Relaxed structures: Fddd TiSi2(111) on Pnma Ni2Si(001)

3 cells of TiSi2(111) on 4 of Ni2Si(001), with [01-1] along [1-10]; the film is strained by +3.9% and +3.6% in the plane and −1.6% along its normal. The learned potential PET-MAD placed the film on the substrate, for up to three pairs of terminations. DFT then relaxed up to 6 Å on each side of the interface, with the rest of the substrate held and the rest of the film rigid, and the same atoms of each slab alone.

The interface (64 Ni, 80 Si and 24 Ti atoms), relaxed in r2SCAN+rVV10:
168
Lattice="3.698 4.9128 0 -11.094 4.9128 0 0 0 40.96" pbc="T T F"
Ni -2.773 1.605 6.686
Ni 0.925 1.605 6.686
Ni -6.471 6.518 6.686
Ni -2.773 6.518 6.686
Si -6.471 3.96 6.896
Si -2.773 3.96 6.896
Si 0.925 3.96 6.896
Si -6.471 8.873 6.896
Ni -8.322 5.164 7.625
Ni -4.624 5.164 7.625
Ni -0.926 5.164 7.625
Ni 2.772 5.164 7.625
Ni -4.623 2.745 7.989
Ni -0.925 2.745 7.989
Ni -8.321 7.658 7.989
Ni -4.623 7.658 7.989
Si -2.772 1.534 8.855
Si 0.926 1.534 8.855
Si -6.47 6.447 8.855
Si -2.772 6.447 8.855
Ni -6.472 4.099 9.195
Ni -2.774 4.099 9.195
Ni 0.924 4.099 9.195
Ni -6.472 9.011 9.195
Ni -0.923 0.856 10.027
Ni -8.319 5.769 10.027
Ni -4.621 5.769 10.027
Ni -0.923 5.769 10.027
Si -4.621 3.45 10.357
Si -0.923 3.45 10.357
Si -8.319 8.362 10.357
Si -4.621 8.362 10.357
Ni -2.773 2.253 11.08
Ni 0.925 2.253 11.08
Ni -6.471 7.166 11.08
Ni -2.773 7.166 11.08
Ni -10.169 4.702 11.642
Ni -6.471 4.702 11.642
Ni -2.773 4.702 11.642
Ni 0.924 4.702 11.642
Si -0.924 1.026 12.289
Si -8.32 5.939 12.289
Si -4.622 5.939 12.289
Si -0.924 5.939 12.289
Ni -4.623 3.296 12.669
Ni -0.924 3.296 12.669
Ni -8.32 8.209 12.669
Ni -4.623 8.209 12.669
Ni -2.774 1.616 13.506
Ni 0.924 1.616 13.506
Ni -6.471 6.529 13.506
Ni -2.774 6.529 13.506
Si -6.471 3.886 13.886
Si -2.773 3.886 13.886
Si 0.924 3.886 13.886
Si -6.472 8.799 13.886
Ni -8.31 5.124 14.518
Ni -4.625 5.13 14.547
Ni -0.923 5.128 14.529
Ni 2.763 5.128 14.535
Ni -0.961 2.678 15.146
Ni -8.325 7.577 15.137
Ni -4.608 7.574 15.127
Ni -4.61 2.677 15.17
Si -2.791 1.383 15.769
Si 0.92 1.453 15.786
Si -6.459 6.341 15.787
Si -2.767 6.372 15.807
Ni -6.463 8.983 16.087
Ni 0.878 4.03 16.19
Ni -6.463 4.072 16.186
Ni -2.773 4.121 16.176
Ni -0.923 0.929 16.993
Ni -8.318 5.746 16.971
Ni -0.944 5.727 17.015
Ni -4.606 5.838 17.059
Si -8.311 8.436 17.336
Si -4.619 3.546 17.427
Si -4.635 8.353 17.358
Si -0.965 3.47 17.526
Ni -2.845 2.238 17.963
Ni -6.538 7.133 18.043
Ni 0.959 2.283 18.104
Ni -2.725 7.187 18.175
Ni -10.187 4.73 18.392
Ni -6.505 4.769 18.627
Ni 1.011 4.815 18.566
Ni -2.752 4.721 18.659
Si -0.821 1.056 19.279
Si -0.926 5.834 19.332
Si -8.393 5.908 19.287
Si -4.595 5.828 19.411
Ni -4.943 8.139 19.645
Ni -8.282 8.141 19.659
Ni -4.312 3.134 19.786
Ni -1.732 2.944 20.029
Si 0.406 3.466 20.157
Si -6.417 3.356 20.296
Si -6.648 9.478 20.589
Ti -3.013 4.901 21.497
Si -3.137 2.302 21.627
Ti 1.972 5.006 21.567
Si -4.336 7.078 21.597
Si -9.098 7.184 21.595
Ti -7.964 4.878 21.671
Ti -0.534 2.888 22.502
Ti -6.71 7.812 22.538
Ti -5.529 2.847 22.554
Si -0.614 5.439 22.739
Si -5.581 5.429 22.81
Si -10.429 5.51 22.866
Si -7.935 3.545 23.836
Si -3 3.599 23.788
Si 1.938 3.613 23.79
Si -1.88 1.268 24.031
Si -3.151 6.128 24.029
Si -8.057 6.176 24.055
Si -0.635 4.186 24.95
Si -5.564 4.173 24.976
Si -6.801 9.083 24.977
Ti 0.614 1.899 25.228
Ti -5.561 6.772 25.236
Ti -0.631 6.788 25.21
Ti -7.998 4.797 26.213
Ti -3.068 4.797 26.213
Ti 1.863 4.797 26.213
Si -1.792 2.507 26.492
Si -7.955 7.42 26.492
Si -3.024 7.42 26.492
Si -10.4 5.454 27.426
Si -5.47 5.454 27.426
Si -0.539 5.454 27.426
Si -4.411 3.121 27.678
Si 0.52 3.121 27.678
Si -5.644 8.034 27.678
Si -1.925 1.155 28.613
Si -8.088 6.068 28.613
Si -3.158 6.068 28.613
Ti -6.814 3.778 28.892
Ti -1.883 3.778 28.892
Ti -8.047 8.691 28.892
Ti 0.587 1.736 29.834
Ti -5.576 6.649 29.834
Ti -0.646 6.649 29.834
Si -9.203 4.413 30.122
Si -4.272 4.413 30.122
Si 0.658 4.413 30.122
Si -1.826 2.368 31.096
Si -7.989 7.281 31.096
Si -3.058 7.281 31.096
Si -6.889 4.953 31.345
Si -1.959 4.953 31.345
Si 2.972 4.953 31.345
Si -4.444 2.974 32.053
Si 0.487 2.974 32.053
Si -5.676 7.887 32.053
Ti -9.288 5.588 32.662
Ti -4.357 5.588 32.662
Ti 0.573 5.588 32.662
Ti -6.803 3.524 33.5
Ti -1.872 3.524 33.5
Ti -8.035 8.437 33.5
Si -0.726 1.144 33.785
Si -6.889 6.057 33.785
Si -1.959 6.057 33.785
Si -4.309 3.128 34.362
Si 0.621 3.128 34.362
Si -5.542 8.041 34.362

The strained slab of Fddd TiSi2(111) alone (48 Si and 24 Ti atoms), relaxed in r2SCAN+rVV10:
72
Lattice="3.698 4.9128 0 -11.094 4.9128 0 0 0 26.88" pbc="T T F"
Si -10.496 5.439 6.586
Si -5.566 5.439 6.586
Si -0.635 5.439 6.586
Si -2.972 2.451 7.218
Si -9.135 7.364 7.218
Si -4.204 7.364 7.218
Ti -7.991 4.982 7.486
Ti -3.061 4.982 7.486
Ti 1.87 4.982 7.486
Ti -5.496 2.929 8.307
Ti -0.565 2.929 8.307
Ti -6.728 7.842 8.307
Si -10.425 5.525 8.905
Si -5.494 5.525 8.905
Si -0.564 5.525 8.905
Si -7.93 3.576 9.639
Si -2.999 3.576 9.639
Si 1.931 3.576 9.639
Si -1.904 1.267 9.884
Si -8.068 6.18 9.884
Si -3.137 6.18 9.884
Si -5.57 4.14 10.884
Si -0.64 4.14 10.884
Si -6.803 9.053 10.884
Ti 0.635 1.88 11.13
Ti -5.529 6.793 11.13
Ti -0.598 6.793 11.13
Ti -7.997 4.786 12.103
Ti -3.066 4.786 12.103
Ti 1.864 4.786 12.103
Si -1.79 2.496 12.381
Si -7.954 7.409 12.381
Si -3.023 7.409 12.381
Si -10.399 5.443 13.316
Si -5.468 5.443 13.316
Si -0.537 5.443 13.316
Si -4.409 3.111 13.568
Si 0.521 3.111 13.568
Si -5.642 8.024 13.568
Si -1.923 1.145 14.502
Si -8.087 6.058 14.502
Si -3.156 6.058 14.502
Ti -6.813 3.768 14.781
Ti -1.882 3.768 14.781
Ti -8.045 8.68 14.781
Ti 0.589 1.726 15.723
Ti -5.575 6.638 15.723
Ti -0.644 6.638 15.723
Si -9.202 4.402 16.011
Si -4.271 4.402 16.011
Si 0.66 4.402 16.011
Si -1.824 2.357 16.985
Si -7.988 7.27 16.985
Si -3.057 7.27 16.985
Si -6.888 4.942 17.235
Si -1.957 4.942 17.235
Si 2.973 4.942 17.235
Si -4.442 2.963 17.942
Si 0.489 2.963 17.942
Si -5.675 7.876 17.942
Ti -9.286 5.578 18.551
Ti -4.356 5.578 18.551
Ti 0.575 5.578 18.551
Ti -6.801 3.513 19.389
Ti -1.871 3.513 19.389
Ti -8.034 8.426 19.389
Si -0.725 1.133 19.675
Si -6.888 6.046 19.675
Si -1.957 6.046 19.675
Si -4.308 3.117 20.251
Si 0.623 3.117 20.251
Si -5.541 8.03 20.251

The interface (64 Ni, 80 Si and 24 Ti atoms), relaxed in r2SCAN+rVV10:
168
Lattice="3.698 4.9128 0 -11.094 4.9128 0 0 0 40.96" pbc="T T F"
Ni -10.171 4.707 6.727
Ni -6.473 4.707 6.727
Ni -2.775 4.707 6.727
Ni 0.923 4.707 6.727
Si -0.926 0.964 7.211
Si -8.322 5.877 7.211
Si -4.624 5.877 7.211
Si -0.926 5.877 7.211
Ni -4.625 3.278 7.59
Ni -0.927 3.278 7.59
Ni -8.323 8.191 7.59
Ni -4.625 8.191 7.59
Ni -2.775 1.688 8.384
Ni 0.923 1.688 8.384
Ni -6.473 6.601 8.384
Ni -2.775 6.601 8.384
Si -6.472 3.917 8.81
Si -2.774 3.917 8.81
Si 0.924 3.917 8.81
Si -6.472 8.83 8.81
Ni -8.323 5.171 9.499
Ni -4.625 5.171 9.499
Ni -0.927 5.171 9.499
Ni 2.771 5.171 9.499
Ni -4.624 2.707 10.051
Ni -0.926 2.707 10.051
Ni -8.322 7.62 10.051
Ni -4.624 7.62 10.051
Si -2.774 1.476 10.69
Si 0.924 1.476 10.69
Si -6.472 6.389 10.69
Si -2.774 6.389 10.69
Ni -6.473 4.104 11.083
Ni -2.775 4.104 11.083
Ni 0.923 4.104 11.083
Ni -6.473 9.017 11.083
Ni -0.924 0.84 11.916
Ni -8.32 5.753 11.916
Ni -4.623 5.753 11.916
Ni -0.925 5.753 11.916
Si -4.622 3.483 12.296
Si -0.924 3.483 12.296
Si -8.32 8.396 12.296
Si -4.623 8.396 12.296
Ni -2.774 2.246 12.943
Ni 0.924 2.246 12.943
Ni -6.472 7.159 12.943
Ni -2.774 7.159 12.943
Ni -10.169 4.702 13.551
Ni -6.471 4.702 13.551
Ni -2.773 4.702 13.551
Ni 0.924 4.702 13.551
Si -0.924 1.026 14.197
Si -8.32 5.939 14.197
Si -4.622 5.939 14.197
Si -0.924 5.939 14.197
Ni -4.619 3.295 14.574
Ni -0.932 3.3 14.572
Ni -8.302 8.226 14.564
Ni -4.638 8.215 14.571
Ni -2.778 1.624 15.407
Ni 0.929 1.626 15.394
Ni -6.466 6.55 15.409
Ni -2.779 6.517 15.418
Si -6.49 3.878 15.77
Si -2.784 3.881 15.848
Si 0.939 3.902 15.77
Si -6.457 8.822 15.842
Ni -4.637 5.105 16.42
Ni -0.924 5.099 16.426
Ni -8.316 5.159 16.446
Ni 2.784 5.14 16.452
Ni -4.66 2.623 17.022
Ni -0.94 2.652 17.016
Ni -8.299 7.619 16.99
Ni -4.61 7.564 17.034
Si -2.76 1.437 17.677
Si 0.95 1.47 17.667
Si -2.805 6.23 17.689
Si -6.502 6.39 17.673
Ni -6.555 4.159 18.021
Ni 0.93 4.039 18.082
Ni -2.855 4.031 18.225
Ni -6.332 9.082 18.198
Ni -4.771 5.6 18.928
Ni -0.81 5.625 18.927
Ni -0.899 0.844 18.962
Ni -8.356 5.979 19.014
Si -5.033 3.023 19.217
Si -0.881 3.263 19.19
Si -8.289 8.302 19.15
Si -4.231 7.842 19.313
Ni -6.392 7.278 19.875
Ni -2.849 2.359 20.018
Ni -2.783 6.344 20.136
Si 0.998 5.005 20.34
Ni 1.04 2.767 20.506
Si -9.159 4.504 20.505
Si -3.797 4.41 20.62
Si -0.802 1.679 21.187
Ti -6.493 4.2 21.352
Ti -1.403 4.209 21.566
Ti -7.774 9.051 21.561
Si -1.409 6.867 21.713
Si -6.502 6.823 22.027
Ti -8.993 6.103 22.475
Ti -4.026 6.132 22.526
Ti 0.868 6.141 22.65
Si 0.926 3.542 22.774
Si -3.785 3.582 22.93
Si -4.978 8.507 22.86
Si -0.338 0.522 23.745
Si -6.488 5.261 23.816
Si -1.547 5.393 23.83
Si -1.343 2.855 23.981
Si -2.664 7.702 24.028
Si -7.733 7.813 24.015
Si -8.894 4.829 24.956
Si -3.957 4.839 25.002
Si 1.014 4.814 24.976
Ti -3.93 2.211 25.23
Ti 0.999 2.201 25.182
Ti -5.175 7.114 25.187
Ti -6.434 4.196 26.19
Ti -1.504 4.196 26.19
Ti -7.667 9.109 26.19
Si -1.547 1.573 26.469
Si -7.71 6.486 26.469
Si -2.78 6.486 26.469
Si -4.033 3.539 27.403
Si 0.898 3.539 27.403
Si -5.265 8.452 27.403
Si -10.022 5.872 27.656
Si -5.091 5.872 27.656
Si -0.161 5.872 27.656
Si -6.345 2.925 28.59
Si -1.414 2.925 28.59
Si -7.577 7.838 28.59
Ti -7.619 5.215 28.869
Ti -2.688 5.215 28.869
Ti 2.243 5.215 28.869
Ti -3.926 2.344 29.811
Ti 1.005 2.344 29.811
Ti -5.159 7.257 29.811
Si -10.16 4.58 30.099
Si -5.23 4.58 30.099
Si -0.299 4.58 30.099
Si -1.513 1.712 31.073
Si -7.676 6.625 31.073
Si -2.746 6.625 31.073
Si -7.543 4.04 31.322
Si -2.613 4.04 31.322
Si 2.318 4.04 31.322
Si -9.989 6.019 32.03
Si -5.059 6.019 32.03
Si -0.128 6.019 32.03
Ti -5.145 3.405 32.639
Ti -0.214 3.405 32.639
Ti -6.378 8.317 32.639
Ti -7.63 5.469 33.477
Ti -2.699 5.469 33.477
Ti 2.231 5.469 33.477
Si -2.613 2.936 33.762
Si -8.776 7.849 33.762
Si -3.845 7.849 33.762
Si -10.123 5.865 34.339
Si -5.193 5.865 34.339
Si -0.262 5.865 34.339

The interface (64 Ni, 80 Si and 24 Ti atoms), relaxed in r2SCAN+rVV10:
168
Lattice="3.698 4.9128 0 -11.094 4.9128 0 0 0 40.96" pbc="T T F"
Ni -8.32 5.027 6.644
Ni -4.622 5.027 6.644
Ni -0.924 5.027 6.644
Ni 2.774 5.027 6.644
Ni -4.623 2.608 7.103
Ni -0.926 2.608 7.103
Ni -8.321 7.521 7.103
Ni -4.624 7.521 7.103
Si -2.774 1.34 7.419
Si 0.924 1.34 7.419
Si -6.472 6.253 7.419
Si -2.774 6.253 7.419
Ni -6.472 4.005 7.963
Ni -2.774 4.005 7.963
Ni 0.924 4.005 7.963
Ni -6.472 8.918 7.963
Ni -0.925 0.775 8.897
Ni -8.321 5.688 8.897
Ni -4.623 5.688 8.897
Ni -0.925 5.688 8.897
Si -4.622 3.423 9.209
Si -0.924 3.423 9.209
Si -8.319 8.336 9.209
Si -4.622 8.336 9.209
Ni -2.773 2.183 9.861
Ni 0.925 2.183 9.861
Ni -6.471 7.096 9.861
Ni -2.773 7.096 9.861
Ni -10.171 4.636 10.449
Ni -6.473 4.636 10.449
Ni -2.775 4.636 10.449
Ni 0.923 4.636 10.449
Si -0.924 0.968 11.127
Si -8.32 5.88 11.127
Si -4.622 5.88 11.127
Si -0.924 5.88 11.127
Ni -4.623 3.257 11.49
Ni -0.925 3.257 11.49
Ni -8.321 8.17 11.49
Ni -4.623 8.17 11.49
Ni -2.774 1.616 12.32
Ni 0.924 1.616 12.32
Ni -6.471 6.529 12.32
Ni -2.774 6.529 12.32
Si -6.471 3.886 12.7
Si -2.773 3.886 12.7
Si 0.924 3.886 12.7
Si -6.472 8.799 12.7
Ni -8.32 5.123 13.347
Ni -4.623 5.123 13.347
Ni -0.925 5.123 13.347
Ni 2.773 5.123 13.347
Ni -4.623 2.667 13.955
Ni -0.924 2.667 13.955
Ni -8.32 7.58 13.955
Ni -4.623 7.58 13.955
Si -2.781 1.417 14.605
Si 0.905 1.442 14.604
Si -6.462 6.314 14.563
Si -2.763 6.317 14.589
Ni -6.497 4.05 15.013
Ni -2.745 4.04 14.993
Ni 0.926 4.033 15.007
Ni -6.465 8.969 15.019
Ni -8.343 5.708 15.72
Ni -0.927 0.826 15.798
Ni -4.615 5.723 15.788
Ni -0.914 5.684 15.81
Si -4.605 3.444 16.163
Si -8.33 8.358 16.232
Si -0.917 3.393 16.257
Si -4.608 8.386 16.359
Ni -6.496 7.071 16.783
Ni -2.754 7.12 16.804
Ni -2.763 2.155 16.879
Ni 0.901 2.11 16.999
Ni -2.884 4.691 17.427
Ni 0.919 4.582 17.485
Ni -10.055 4.537 17.61
Ni -6.286 4.668 17.566
Si -8.231 5.851 17.888
Si -4.672 6.291 17.963
Si -0.875 0.814 18.058
Si -0.955 5.696 18.107
Ni -4.611 3.015 18.42
Ni -8.239 8.043 18.494
Ni -1.02 3.26 18.624
Ni -8.082 3.873 19.265
Ni -2.882 6.44 19.336
Ni -2.729 1.266 19.482
Si -2.949 3.981 19.523
Si 1.04 3.696 19.585
Ni -6.896 6.218 19.684
Ni -9.492 6.079 19.753
Si -5.881 4.21 19.891
Si -6.653 8.849 19.884
Si -0.449 1.805 20.278
Si -4.929 6.86 20.352
Si -4.629 2.166 20.533
Si -8.178 5.072 21.401
Si 1.587 5.078 21.526
Si -3.186 5.198 21.547
Ti -8.273 7.707 21.544
Ti -2.174 2.827 21.703
Ti -3.151 7.746 21.775
Ti 0.397 0.719 22.438
Ti -5.741 5.67 22.474
Ti -0.775 5.72 22.667
Si 0.332 3.355 22.794
Si -5.713 8.275 22.812
Si -4.481 3.442 22.933
Si -8.201 6.363 23.767
Si -1.989 1.45 23.858
Si -3.224 6.381 23.916
Si 2.788 4.013 24.028
Si -2.148 4.046 24.1
Si -7.071 4.082 24.096
Si -4.555 2.095 25.038
Si 0.364 2.059 24.964
Si -5.822 6.982 24.977
Ti -9.497 4.677 25.246
Ti -4.561 4.702 25.305
Ti 0.357 4.676 25.262
Ti -2.071 2.693 26.255
Ti -8.234 7.606 26.255
Ti -3.304 7.606 26.255
Si -0.795 0.402 26.533
Si -6.958 5.315 26.533
Si -2.028 5.315 26.533
Si -4.473 3.349 27.467
Si 0.458 3.349 27.467
Si -5.705 8.262 27.467
Si -9.578 5.93 27.72
Si -4.647 5.93 27.72
Si 0.284 5.93 27.72
Si -7.091 3.964 28.654
Si -2.161 3.964 28.654
Si 2.77 3.964 28.654
Ti -0.887 1.674 28.933
Ti -7.05 6.587 28.933
Ti -2.119 6.587 28.933
Ti -9.51 4.545 29.875
Ti -4.58 4.545 29.875
Ti 0.351 4.545 29.875
Si -3.276 2.309 30.163
Si 1.655 2.309 30.163
Si -4.508 7.221 30.163
Si -6.992 5.177 31.137
Si -2.062 5.177 31.137
Si 2.869 5.177 31.137
Si -5.893 2.849 31.387
Si -0.962 2.849 31.387
Si -7.125 7.762 31.387
Si -9.61 5.783 32.094
Si -4.679 5.783 32.094
Si 0.251 5.783 32.094
Ti -3.36 3.484 32.703
Ti 1.57 3.484 32.703
Ti -4.593 8.397 32.703
Ti -0.875 1.42 33.541
Ti -7.039 6.332 33.541
Ti -2.108 6.332 33.541
Si -5.893 3.953 33.827
Si -0.962 3.953 33.827
Si -7.125 8.866 33.827
Si -9.476 5.936 34.403
Si -4.545 5.936 34.403
Si 0.385 5.936 34.403
